Relaxed point defects in Ag2Te3O8 (P21/c)

Each is one defect in a periodic cell, named by the atoms that it adds and removes. Nearby atoms may have rearranged, and its site needn't be the most stable one. Unless it was free, the lattice is the bulk crystal's, which may come from another functional.

One interstitial Te atom (Ag16O64Te25, charge +1, atomic moments summing to 0.9 μB), loosely relaxed in r2SCAN:
105
Lattice="6.7095 -7.4134 -0.0333 6.7095 7.4134 -0.0333 0.9295 0 15.4103" pbc="T T T"
O 2.785 -0.935 0.379
O 9.478 -1.217 0.546
Te 4.939 -0.912 0.604
Te 11.423 -0.881 0.603
O 8.243 4.06 0.746
Ag 4.962 2.865 0.802
O 6.886 -1.323 0.903
Ag 10.643 2.799 0.922
O 6.924 6.603 1.013
O 8.473 -3.688 1.132
Te 8.368 5.672 1.739
O 4.452 -2.309 1.841
O 4.892 0.489 1.908
O 11.17 0.484 1.872
Ag 7.856 2.376 1.98
O 4.79 5.047 1.975
Te 8.196 -2.098 2.065
Ag 2.583 2.178 2.424
O 5.45 2.796 3.138
O 6.772 -3.103 3.191
O 7.268 0.845 3.343
O 4.363 -4.558 3.369
O 7.069 4.755 3.61
Te 4.997 -2.783 3.814
Te 5.463 0.918 3.8
Te 11.89 0.942 3.753
Te 5.165 4.588 3.828
O 1.161 -0.002 3.927
O 3.623 1.13 4.109
O 10.067 -3.132 4.158
O 10.102 0.705 4.34
O 5.551 -0.876 4.432
O 11.891 -1.035 4.452
O 2.947 -2.252 4.728
Te 8.04 6.029 5.093
Ag 9.223 -1.493 5.304
Te 8.866 1.863 5.472
Te 2.151 1.955 5.604
O 5.697 -3.316 5.664
O 5.897 1.394 5.67
O 5.648 4.192 5.736
O 12.43 1.207 5.812
O 2.187 0.197 6.395
O 8.588 0.257 6.434
Ag 6.515 -1.012 6.561
O 10.226 2.56 6.62
O 3.542 2.527 6.729
Ag 11.575 -0.886 6.826
Te 5.524 -4.69 6.976
Te 5.67 2.803 7.01
O 7.653 -4.854 7.058
O 7.675 2.73 7.062
Ag 3.9 -0.176 7.648
Te 8.697 -2.783 8.338
O 6.728 -2.606 8.272
Te 8.605 4.557 8.33
O 6.65 4.663 8.349
O 4.113 -2.51 8.648
O 10.82 -2.51 8.611
Ag 7.721 -6.51 8.74
Ag 7.843 0.917 8.699
O 5.683 -0.294 9
O 12.375 -0.306 8.957
O 8.528 -4.166 9.626
O 8.564 -1.289 9.599
O 8.603 3.173 9.618
O 8.503 6.068 9.613
Te 5.466 -2.006 9.844
Te 12.161 -1.965 9.852
Ag 11.705 1.447 9.97
Ag 5.019 1.461 10.017
O 2.458 0.986 10.833
O 9.194 0.975 10.865
O 4.139 -1.045 11.14
O 4.171 3.115 11.074
O 10.908 3.091 11.112
O 10.847 -1.052 11.157
Te 9.088 -4.57 11.475
Te 2.299 -0.858 11.489
Te 9.004 -0.871 11.474
Te 9.107 2.839 11.507
O 7.252 -4.759 11.823
O 7.192 -0.658 11.847
O 7.279 2.648 11.819
O 7.204 6.793 11.842
O 8.921 -2.726 12.099
O 8.946 4.696 12.118
Ag 6.444 5.189 13.048
Ag 6.483 -2.289 13.086
Te 5.957 -5.669 13.204
Te 5.917 1.745 13.172
O 9.598 -5.005 13.303
O 9.516 -0.508 13.339
O 2.851 -0.428 13.329
O 9.607 2.367 13.359
O 5.769 3.433 14.01
O 5.767 -4.022 14.116
Ag 3.748 -2.735 14.134
O 7.329 -6.334 14.29
Ag 10.269 -2.889 14.324
O 7.305 1.115 14.317
Te 9.378 0.894 14.612
Te 2.706 0.946 14.658
O 11.411 0.975 14.701
O 4.733 1.104 14.684

One interstitial Te atom (Ag16O64Te25, charge +3, atomic moments summing to 0.9 μB), loosely relaxed in r2SCAN:
105
Lattice="6.7095 -7.4134 -0.0333 6.7095 7.4134 -0.0333 0.9295 0 15.4103" pbc="T T T"
Te 11.777 -0.414 0.204
O 9.783 -1.122 0.373
O 2.851 -1.014 0.518
Te 4.735 -0.71 0.484
O 7.324 -1.652 0.801
Ag 5 2.898 0.887
O 6.969 6.399 0.905
Ag 10.355 2.738 1.139
O 8.421 4.055 1.181
Te 6.738 -3.369 1.28
O 8.909 -3.584 1.377
O 4.883 -2.47 1.517
O 11.428 0.547 1.819
O 4.657 0.389 2.03
O 11.242 -2.281 2.055
Te 9.25 -1.816 2.083
Te 8.196 5.673 2.139
Ag 7.697 2.33 2.189
Ag 1.978 1.95 2.683
O 7.047 -2.97 3.126
O 5.125 -4.719 3.215
O 5.194 2.743 3.209
O 7.053 -6.799 3.393
O 7.043 0.719 3.382
O 6.942 4.702 3.354
Te 11.974 0.848 3.772
Te 5.27 0.846 3.902
Te 5.126 4.581 3.871
Te 5.031 -2.843 3.976
O 9.99 -2.984 4.209
O 10.136 0.891 4.161
O 3.168 -2.945 4.265
O 3.434 0.964 4.261
O 11.886 -1.002 4.472
O 5.302 -0.943 4.647
Ag 2.491 -1.398 5.534
Ag 9.32 -1.444 5.535
Te 8.799 1.896 5.542
O 12.516 1.323 5.644
O 5.74 -3.27 5.725
O 5.793 1.388 5.715
O 5.718 4.2 5.684
Te 8.785 -5.489 5.763
O 8.661 0.298 6.516
O 10.227 2.637 6.561
Ag 6.524 -0.902 6.7
O 1.968 0.277 6.688
Ag 6.447 6.517 6.651
O 3.504 2.667 6.775
Te 5.505 -4.697 6.999
O 7.644 2.697 7.048
Te 5.616 2.826 7.017
O 7.584 -4.765 7.169
O 6.673 -2.641 8.336
O 6.669 4.779 8.288
Te 8.717 -2.784 8.421
Te 8.73 4.675 8.4
O 4.067 -2.619 8.744
O 10.773 -2.63 8.725
Ag 7.722 0.982 8.765
Ag 7.689 -6.446 8.88
O 5.618 -0.263 8.926
O 12.309 -0.266 8.877
O 1.785 -1.291 9.723
O 8.505 -1.281 9.663
O 8.558 3.268 9.695
O 8.552 -4.146 9.757
Te 5.476 -1.922 9.809
Te 12.179 -1.918 9.774
Ag 11.662 1.445 9.945
Ag 4.903 1.454 9.933
O 9.142 1.028 10.881
O 2.431 1.026 10.959
O 10.851 -0.997 11.147
O 4.134 -0.996 11.219
O 4.247 3.041 11.249
O 10.957 3.068 11.17
Te 9.027 -0.835 11.493
Te 9.145 2.875 11.522
Te 9.14 -4.547 11.585
Te 2.315 -0.834 11.566
O 7.238 -0.582 11.949
O 7.293 2.717 11.903
O 7.302 -4.698 11.995
O 7.234 6.815 11.967
O 8.981 -2.695 12.189
O 8.972 4.698 12.191
Ag 6.42 -2.19 13.095
Te 6.013 1.786 13.104
Ag 6.472 5.169 13.096
Te 5.954 -5.52 13.234
O 9.601 -0.429 13.351
O 9.627 2.396 13.418
O 9.58 -5.008 13.475
O 2.853 -0.452 13.456
Ag 10.471 -2.758 14.144
O 5.811 3.387 14.083
O 5.798 -3.908 14.191
Ag 3.585 -2.793 14.336
O 7.342 1.139 14.341
O 7.22 -6.329 14.492
Te 9.321 0.919 14.635
Te 2.804 0.906 14.762
O 4.791 1.017 14.801
O 11.468 1.07 14.797

One interstitial O atom (Ag16O65Te24, charge +2), loosely relaxed in r2SCAN:
105
Lattice="6.7095 -7.4134 -0.0333 6.7095 7.4134 -0.0333 0.9295 0 15.4103" pbc="T T T"
O 2.565 -0.878 0.414
O 9.427 -0.973 0.676
Te 4.854 -0.88 0.674
Te 11.558 -0.946 0.681
O 6.835 -0.953 0.987
O 1.985 1.607 0.997
Ag 4.142 2.8 0.957
Ag 10.605 2.775 0.966
O 8.544 4.089 1.041
O 8.385 -3.206 1.129
O 6.795 6.313 1.074
O 4.537 -2.366 1.932
O 11.315 -2.442 1.914
O 4.619 0.45 1.993
O 11.324 0.423 1.982
Ag 7.737 2.348 1.981
Ag 7.508 -4.692 2.096
Te 8.248 -1.559 2.102
Te 8.237 5.626 2.075
O 6.988 -6.309 3.196
O 6.861 -3.112 3.21
O 6.992 4.383 3.195
O 4.735 -4.724 3.293
O 7.067 0.824 3.265
O 4.952 2.691 3.299
Te 5.043 -2.868 3.804
Te 5.299 0.837 3.835
Te 11.945 0.854 3.794
Te 5.197 4.564 3.791
O 10.125 -2.747 4.234
O 12.434 -0.982 4.201
O 3.261 -2.778 4.268
O 5.613 -1.075 4.278
O 10.218 0.57 4.419
O 3.558 0.637 4.452
O 5.895 -6.101 5.631
O 5.705 -3.251 5.613
O 5.933 1.315 5.649
Te 8.863 1.849 5.582
Te 2.186 1.907 5.613
O 5.817 4.192 5.623
Ag 2.655 -1.384 5.702
Ag 9.472 -1.444 5.748
Ag 6.508 -0.969 6.61
O 1.938 0.349 6.644
O 8.637 0.295 6.623
O 3.613 2.635 6.615
O 10.311 2.571 6.568
Ag 6.489 6.482 6.629
Te 5.638 -4.641 6.921
Te 5.675 2.792 6.93
O 7.691 -4.665 6.964
O 7.716 2.726 7.003
O 6.741 -2.674 8.264
O 6.726 4.734 8.262
Te 8.782 -2.803 8.42
Te 8.781 4.604 8.353
O 4.131 -2.643 8.69
O 10.847 -2.645 8.707
Ag 7.773 -6.402 8.788
Ag 7.76 0.961 8.807
O 5.703 -0.312 8.866
O 12.415 -0.302 8.859
O 8.599 -4.177 9.745
O 1.826 -1.345 9.667
O 8.562 -1.344 9.693
O 8.614 3.206 9.659
Te 5.537 -1.962 9.775
Te 5.552 5.46 9.791
Ag 4.99 1.387 9.911
Ag 11.764 1.383 9.953
O 2.48 0.971 10.892
O 9.143 0.964 10.91
O 4.208 -1.008 11.086
O 10.926 -1.002 11.132
O 11.02 2.99 11.112
O 4.318 2.966 11.201
Te 2.388 -0.887 11.49
Te 9.106 -0.898 11.535
Te 9.212 2.826 11.5
Te 9.225 -4.617 11.584
O 7.368 2.739 11.931
O 7.414 -4.764 12.034
O 7.311 -0.737 11.991
O 7.319 6.756 11.953
O 9.112 4.667 12.11
O 9.15 -2.765 12.225
Ag 6.526 5.134 13.094
Ag 6.6 -2.384 13.155
Te 6.071 1.791 13.162
O 3.005 -0.538 13.332
Te 6.192 -5.758 13.403
O 9.674 -0.467 13.398
O 9.73 2.406 13.369
O 3 2.292 13.507
O 5.79 3.405 14.092
O 6.002 -4.102 14.265
Ag 3.805 -2.789 14.261
O 7.426 1.137 14.348
Ag 10.304 -2.851 14.409
O 7.615 -6.5 14.592
Te 9.45 0.967 14.626
Te 2.894 0.749 14.722
O 4.845 0.919 14.766
O 11.58 1.008 14.821

One interstitial O atom (Ag16O65Te24, charge -2), loosely relaxed in r2SCAN:
105
Lattice="6.7095 -7.4134 -0.0333 6.7095 7.4134 -0.0333 0.9295 0 15.4103" pbc="T T T"
O 2.612 -0.925 0.37
O 9.514 -1.236 0.505
Te 11.524 -0.866 0.593
O 7.009 -2.268 0.814
Te 5.534 -0.948 0.765
O 7.066 0.267 0.816
Ag 4.511 2.706 0.984
Ag 10.619 2.801 1.049
O 6.848 6.383 1.004
O 8.513 4.048 1.118
O 8.986 -3.828 1.403
O 11.362 -2.354 1.977
Te 8.516 -2.131 2.028
Te 1.64 -1.678 1.968
O 11.308 0.43 1.993
O 4.698 -2.32 2.051
O 4.793 0.327 2.096
Ag 7.771 2.288 2.186
Ag 7.953 -5.396 2.333
O 5.316 -4.734 3.205
O 5.328 2.705 3.236
O 7.013 4.775 3.445
O 7.009 -6.861 3.504
O 7.046 -2.721 3.541
O 7.109 0.706 3.647
Te 5.2 -2.864 3.837
Te 11.919 0.837 3.824
Te 5.192 4.581 3.815
Te 5.282 0.827 3.911
O 10.104 -3.08 4.235
O 3.443 1.021 4.249
O 10.096 1.042 4.199
O 3.4 -3.102 4.253
O 11.781 -0.99 4.5
O 5.164 -1.016 4.58
Ag 2.584 -1.444 5.334
Ag 9.275 -1.433 5.345
Te 8.79 1.96 5.542
Te 2.102 1.934 5.624
O 5.731 -3.29 5.716
O 12.411 1.282 5.701
O 5.756 4.168 5.689
O 5.672 1.3 5.814
O 8.636 0.3 6.421
O 1.952 0.255 6.467
Ag 6.559 -0.945 6.595
Ag 6.527 6.485 6.583
O 3.457 2.64 6.743
O 10.177 2.611 6.676
Te 5.526 -4.661 6.998
Te 5.554 2.814 7.012
O 7.567 -4.82 7.095
O 7.572 2.655 7.091
O 6.69 -2.614 8.286
O 6.674 4.83 8.311
Te 8.714 -2.721 8.391
Te 8.724 4.71 8.358
O 4.065 -2.521 8.659
O 10.788 -2.525 8.662
Ag 7.821 0.978 8.724
Ag 7.782 -6.432 8.756
O 5.698 -0.25 8.876
O 12.357 -0.211 8.861
O 8.562 -1.22 9.617
O 8.573 3.313 9.625
O 8.517 -4.053 9.723
O 1.809 -1.24 9.663
Te 5.469 -1.888 9.78
Te 12.175 -1.855 9.76
Ag 4.93 1.474 9.834
Ag 11.668 1.47 9.943
O 2.382 1.074 10.847
O 8.912 1.073 10.938
O 4.171 -0.828 11.037
O 4.229 3.095 11.021
O 10.89 3.079 11.036
O 10.833 -0.778 11.097
Te 2.361 -0.756 11.514
Te 9.011 -0.791 11.523
Te 9.097 2.952 11.511
Te 9.164 -4.51 11.559
O 7.241 3 11.849
O 7.183 -0.816 11.859
O 7.271 6.823 11.913
O 7.365 -4.601 12.03
O 9.19 -2.64 12.149
O 9.135 4.816 12.095
Ag 6.524 -2.383 13.149
Te 5.855 1.938 13.094
Ag 6.547 5.256 13.16
O 3.008 -0.38 13.317
O 3.109 2.407 13.336
O 9.618 2.527 13.316
Te 6.04 -5.726 13.445
O 9.505 -0.369 13.401
O 7.376 1.127 13.898
O 5.831 3.5 14.138
O 5.823 -4.042 14.291
Ag 10.301 -2.831 14.284
Ag 3.779 -2.726 14.301
O 7.502 -6.366 14.42
O 4.926 1.059 14.693
Te 9.146 1.052 14.651
Te 2.948 0.828 14.803
O 11.633 0.94 14.89

One interstitial O atom (Ag16O65Te24, charge -4), loosely relaxed in r2SCAN:
105
Lattice="6.7095 -7.4134 -0.0333 6.7095 7.4134 -0.0333 0.9295 0 15.4103" pbc="T T T"
O 2.831 -1.155 0.539
Te 11.546 -0.879 0.647
Te 4.88 -0.936 0.725
O 9.414 -0.765 0.674
Ag 5.165 2.947 0.775
O 6.939 6.192 0.921
O 6.894 -0.978 1.105
Ag 10.837 2.811 1.235
O 8.542 3.916 1.232
O 8.427 -3.31 1.255
O 4.617 0.491 1.972
Te 8.309 5.601 2.048
O 4.649 -2.348 2.074
O 11.22 -2.139 2.144
Te 8.335 -1.66 2.141
Ag 7.779 2.244 2.223
Ag 7.759 -5.044 2.313
O 11.438 0.6 2.261
O 5.209 2.824 3.132
O 5.341 -4.562 3.395
O 6.977 0.709 3.418
O 6.957 4.799 3.413
O 7.102 -6.635 3.641
O 6.985 -2.499 3.581
Te 5.167 -2.736 3.947
Te 5.187 0.979 3.869
Te 5.136 4.682 3.89
Te 11.98 0.97 4.017
O 3.332 1.137 4.154
O 3.363 -2.999 4.336
O 10.076 -3.012 4.361
O 10.113 1.141 4.432
O 5.023 -0.867 4.515
O 11.881 -0.921 4.65
Ag 2.521 -1.363 5.379
Te 8.783 -5.387 5.524
Ag 9.288 -1.404 5.489
Te 8.722 1.947 5.639
O 5.843 4.148 5.626
O 5.668 1.413 5.668
O 5.734 -3.054 5.819
O 12.387 1.492 5.83
O 1.932 0.35 6.43
O 8.601 0.285 6.525
Ag 6.394 -0.771 6.705
O 3.412 2.684 6.691
Ag 6.544 6.579 6.663
O 9.934 2.827 6.83
Te 5.581 2.971 7.119
O 7.617 -4.778 7.166
O 7.468 2.514 7.201
Te 5.733 -4.312 7.262
O 6.45 4.646 8.043
Te 9.066 4.439 8.113
O 6.714 -2.71 8.212
Te 8.795 -2.795 8.328
O 4.177 -2.694 8.388
Ag 7.895 -6.568 8.708
O 10.789 -2.723 8.689
O 5.513 -0.328 8.893
O 12.418 -0.347 8.893
Ag 7.75 0.875 8.9
O 1.917 -1.44 9.536
O 8.623 -1.294 9.477
O 8.783 3.162 9.505
O 8.518 -4.132 9.705
Te 5.578 5.364 9.715
Ag 4.919 1.468 9.8
Te 5.557 -1.797 10.085
Ag 12.082 1.464 10.129
O 9.704 1.007 10.733
O 2.447 0.918 10.834
O 11.014 -1.271 11.123
O 4.223 2.987 11.084
O 4.069 -1.097 11.249
O 11.054 3.239 11.166
O 6.602 -0.829 11.344
Te 2.199 -0.969 11.404
Te 9.268 2.772 11.393
Te 9.142 -4.625 11.521
Te 9.24 -0.839 11.514
O 7.45 2.221 11.492
O 7.116 6.707 11.716
O 7.302 -4.888 11.89
O 8.77 4.576 11.999
O 9.027 -2.885 12.277
Te 6.19 1.405 12.963
Ag 6.357 5.033 13.031
Ag 6.503 -2.136 13.079
O 3.029 2.196 13.344
O 9.559 2.376 13.288
Te 6.014 -5.514 13.411
O 2.664 -0.649 13.364
O 10.124 -0.402 13.402
O 7.498 0.266 13.728
O 6.596 2.859 14.017
O 5.954 -3.824 14.243
Ag 3.534 -2.922 14.31
Ag 10.068 -2.924 14.402
O 7.383 -6.226 14.461
O 4.854 0.75 14.568
Te 2.873 0.756 14.63
Te 9.507 0.864 14.644
O 11.366 1.408 14.926
O 5.52 4.965 15.073

One interstitial O atom (Ag16O65Te24, charge +1, atomic moments summing to 1 μB), loosely relaxed in r2SCAN:
105
Lattice="6.7095 -7.4134 -0.0333 6.7095 7.4134 -0.0333 0.9295 0 15.4103" pbc="T T T"
O 2.616 -0.928 0.39
Te 4.886 -0.888 0.676
O 9.452 -0.878 0.684
Te 11.549 -0.911 0.675
O 1.977 1.596 0.904
Ag 4.07 2.832 0.948
O 6.862 -0.944 0.997
Ag 10.645 2.789 0.986
O 6.821 6.287 1.02
O 8.548 4.05 1.068
O 8.457 -3.177 1.18
O 11.295 -2.382 1.941
O 4.529 -2.34 1.955
O 4.618 0.454 1.982
O 11.414 0.467 1.972
Te 8.262 5.635 2.037
Te 8.283 -1.562 2.117
Ag 7.756 2.342 2.074
Ag 7.503 -4.729 2.177
O 5.024 2.711 3.228
O 6.993 4.464 3.236
O 4.837 -4.701 3.288
O 6.863 -2.964 3.269
O 7.038 0.796 3.318
O 7.016 -6.397 3.357
Te 5.059 -2.839 3.825
Te 5.254 0.861 3.83
Te 11.95 0.861 3.829
Te 5.188 4.571 3.794
O 3.265 -2.837 4.278
O 10.112 -2.847 4.255
O 12.283 -0.996 4.314
O 10.174 0.66 4.35
O 5.44 -1.013 4.388
O 3.476 0.775 4.369
O 5.694 -3.246 5.65
Ag 9.44 -1.425 5.642
Ag 2.616 -1.349 5.586
Te 8.833 1.875 5.583
Te 2.138 1.95 5.596
O 5.81 4.163 5.624
O 5.858 1.327 5.662
O 12.513 1.304 5.678
Ag 6.509 -0.961 6.604
O 8.634 0.286 6.58
O 1.913 0.354 6.575
O 3.566 2.631 6.647
O 10.258 2.597 6.603
Ag 6.498 6.471 6.634
Te 5.623 2.79 6.941
O 7.651 -4.686 7.012
Te 5.596 -4.625 6.96
O 7.675 2.689 7.033
O 6.753 -2.655 8.274
Te 8.78 4.582 8.335
O 6.738 4.732 8.267
Te 8.781 -2.81 8.413
O 4.146 -2.645 8.683
O 10.857 -2.642 8.694
Ag 7.792 -6.427 8.764
Ag 7.788 0.94 8.797
O 5.71 -0.308 8.876
O 12.428 -0.312 8.878
O 1.857 -1.35 9.641
O 8.628 3.196 9.65
O 8.599 -4.179 9.736
O 8.586 -1.35 9.695
Te 5.539 -1.961 9.779
Te 5.556 5.445 9.798
Ag 5.011 1.397 9.908
Ag 11.784 1.379 9.958
O 9.18 0.95 10.899
O 2.486 0.959 10.877
O 4.214 -1.013 11.092
O 10.945 -1.025 11.147
O 11.029 2.995 11.096
O 4.319 2.983 11.162
Te 2.388 -0.902 11.473
Te 9.123 -0.907 11.539
Te 9.225 2.814 11.497
Te 9.236 -4.626 11.571
O 7.389 2.711 11.917
O 7.311 6.726 11.909
O 7.422 -4.772 12.013
O 7.327 -0.737 11.986
O 9.113 4.657 12.09
O 9.152 -2.775 12.224
Ag 6.522 5.116 13.088
Ag 6.62 -2.381 13.158
Te 6.076 1.763 13.17
O 2.98 -0.588 13.329
Te 6.202 -5.758 13.387
O 9.691 -0.472 13.402
O 9.753 2.393 13.357
O 3.034 2.25 13.452
O 5.798 3.38 14.094
O 6.024 -4.102 14.256
Ag 3.824 -2.824 14.265
O 7.444 1.119 14.337
Ag 10.291 -2.858 14.425
O 7.616 -6.524 14.524
Te 9.476 0.958 14.642
Te 2.915 0.722 14.696
O 4.876 0.865 14.704
O 11.6 1.018 14.817

One interstitial O atom (Ag16O65Te24, charge -1, atomic moments summing to 0.9 μB), loosely relaxed in r2SCAN:
105
Lattice="6.7095 -7.4134 -0.0333 6.7095 7.4134 -0.0333 0.9295 0 15.4103" pbc="T T T"
O 2.634 -0.972 0.372
O 9.533 -1.237 0.497
Te 11.533 -0.874 0.605
O 7.029 -2.244 0.797
Te 5.539 -0.931 0.765
O 7.056 0.299 0.826
Ag 4.515 2.716 0.983
Ag 10.663 2.813 1.014
O 6.862 6.349 0.982
O 8.523 3.991 1.14
O 8.985 -3.833 1.397
Te 8.365 5.712 1.923
O 11.367 -2.355 1.972
Te 8.52 -2.133 2.016
O 11.324 0.435 1.987
O 4.717 -2.311 2.051
O 4.775 0.321 2.111
Ag 7.704 2.299 2.221
Ag 7.955 -5.39 2.34
O 5.331 -4.731 3.2
O 5.316 2.699 3.238
O 7.025 4.749 3.428
O 7.015 -6.863 3.496
O 7.059 -2.707 3.543
O 7.091 0.703 3.64
Te 5.216 -2.865 3.836
Te 11.927 0.839 3.824
Te 5.206 4.58 3.813
Te 5.261 0.826 3.926
O 10.114 -3.074 4.228
O 10.104 1.037 4.193
O 3.412 -3.098 4.252
O 3.423 1.012 4.258
O 11.801 -0.994 4.493
O 5.159 -1.015 4.589
Ag 2.611 -1.415 5.296
Ag 9.288 -1.421 5.325
Te 8.791 1.964 5.538
Te 8.803 -5.469 5.592
O 5.744 -3.29 5.712
O 12.422 1.28 5.698
O 5.767 4.164 5.678
O 5.663 1.291 5.819
O 8.634 0.298 6.406
O 1.944 0.249 6.452
Ag 6.565 -0.947 6.609
Ag 6.518 6.492 6.598
O 3.455 2.643 6.743
O 10.18 2.608 6.675
Te 5.524 -4.66 6.991
Te 5.551 2.814 7.003
O 7.566 -4.833 7.11
O 7.574 2.653 7.082
O 6.676 -2.625 8.295
O 6.666 4.832 8.309
Te 8.705 -2.72 8.407
Te 8.715 4.712 8.363
Ag 7.786 -6.448 8.744
O 4.05 -2.519 8.659
O 10.777 -2.531 8.67
Ag 7.823 0.975 8.71
O 5.698 -0.253 8.874
O 12.351 -0.212 8.859
O 8.554 -1.211 9.622
O 8.56 3.317 9.631
O 8.5 -4.047 9.742
O 1.79 -1.236 9.67
Te 5.459 -1.889 9.78
Te 12.167 -1.858 9.763
Ag 4.928 1.465 9.841
Ag 11.634 1.453 9.937
O 2.345 1.084 10.864
O 8.882 1.078 10.944
O 4.158 -0.797 11.019
O 4.228 3.082 11.036
O 10.887 3.069 11.027
O 10.829 -0.755 11.087
Te 2.354 -0.752 11.515
Te 9.008 -0.783 11.527
Te 9.093 2.955 11.513
Te 9.157 -4.505 11.564
O 7.18 -0.828 11.872
O 7.24 3.022 11.868
O 7.268 6.818 11.938
O 7.36 -4.567 12.062
O 9.155 4.821 12.092
O 9.207 -2.635 12.15
Ag 6.544 -2.419 13.12
Te 5.86 1.932 13.102
Ag 6.558 5.236 13.164
O 3.011 -0.377 13.315
O 9.628 2.537 13.316
Te 6.043 -5.731 13.43
O 9.52 -0.366 13.399
O 3.1 2.402 13.356
O 7.38 1.118 13.899
O 5.842 3.493 14.153
O 5.809 -4.033 14.263
Ag 10.315 -2.827 14.281
Ag 3.742 -2.746 14.337
O 7.508 -6.336 14.429
Te 9.163 1.059 14.636
O 4.918 1.063 14.703
Te 2.939 0.838 14.782
O 11.635 0.959 14.88

One interstitial O atom (Ag16O65Te24, charge -3, atomic moments summing to 0.9 μB), loosely relaxed in r2SCAN:
105
Lattice="6.7095 -7.4134 -0.0333 6.7095 7.4134 -0.0333 0.9295 0 15.4103" pbc="T T T"
O 2.851 -1.122 0.54
Te 11.563 -0.82 0.65
Te 4.904 -0.919 0.71
O 9.469 -0.803 0.658
Ag 4.892 2.972 0.768
O 6.957 6.248 0.917
O 6.934 -0.999 1.081
Ag 10.803 2.846 1.219
O 8.524 3.95 1.205
O 8.489 -3.323 1.257
O 4.669 0.53 1.941
Te 8.32 5.628 2.045
O 4.664 -2.327 2.059
O 11.269 -2.165 2.065
Te 8.357 -1.673 2.146
O 11.4 0.579 2.232
Ag 7.791 2.279 2.223
Ag 7.776 -5.056 2.284
O 5.217 2.837 3.125
O 5.351 -4.564 3.345
O 7.003 0.729 3.407
O 6.967 4.819 3.405
O 7.087 -6.65 3.582
O 7.008 -2.515 3.554
Te 5.185 -2.737 3.925
Te 5.212 0.986 3.858
Te 5.145 4.69 3.863
Te 11.979 0.977 3.989
O 3.352 1.132 4.133
O 3.383 -3 4.32
O 10.073 -2.971 4.296
O 10.127 1.176 4.417
O 5.054 -0.865 4.492
O 11.87 -0.91 4.611
Ag 2.555 -1.375 5.385
Te 8.794 -5.405 5.498
Ag 9.306 -1.381 5.481
Te 8.725 1.973 5.642
O 5.822 4.172 5.616
O 5.683 1.422 5.657
O 5.756 -3.06 5.791
O 12.413 1.489 5.798
O 1.948 0.338 6.413
O 8.623 0.31 6.527
O 3.417 2.707 6.645
Ag 6.405 -0.77 6.694
Ag 6.524 6.588 6.659
O 9.928 2.863 6.846
Te 5.57 2.986 7.105
O 7.631 -4.8 7.158
Te 5.76 -4.324 7.232
O 7.466 2.545 7.191
O 6.422 4.668 8.043
Te 9.047 4.433 8.144
O 6.695 -2.728 8.181
Te 8.779 -2.804 8.336
O 4.138 -2.67 8.491
Ag 7.896 -6.598 8.685
O 10.763 -2.71 8.703
O 5.531 -0.33 8.891
O 12.417 -0.338 8.922
Ag 7.757 0.868 8.863
O 8.551 -1.322 9.505
O 8.734 3.154 9.538
O 8.518 5.969 9.579
O 8.497 -4.149 9.712
Te 5.555 5.366 9.731
Ag 4.905 1.461 9.779
Te 5.555 -1.791 10.089
Ag 12.014 1.472 10.092
O 9.635 0.991 10.735
O 2.386 0.897 10.857
O 10.975 -1.267 11.111
O 4.202 2.959 11.074
O 4.037 -1.132 11.22
O 11.027 3.217 11.183
Te 2.184 -0.958 11.439
O 6.541 -0.783 11.393
Te 9.243 2.744 11.41
Te 9.127 -4.632 11.529
Te 9.204 -0.864 11.527
O 7.404 2.269 11.557
O 7.285 -4.889 11.895
O 7.119 6.626 11.933
O 8.757 4.563 12.045
O 9.022 -2.897 12.292
Te 6.152 1.378 12.973
Ag 6.453 -2.156 13.058
Ag 6.806 4.827 13.224
O 3.027 2.186 13.344
O 9.534 2.369 13.313
Te 6.025 -5.535 13.399
O 2.74 -0.655 13.379
O 10.101 -0.412 13.405
O 7.468 0.29 13.762
O 6.55 2.855 14.074
O 5.98 -3.849 14.24
Ag 3.642 -2.93 14.325
O 7.396 -6.254 14.448
Ag 10.076 -2.913 14.414
Te 2.865 0.759 14.648
O 4.87 0.802 14.607
Te 9.514 0.856 14.656
O 11.369 1.403 14.933
O 5.578 4.995 14.969
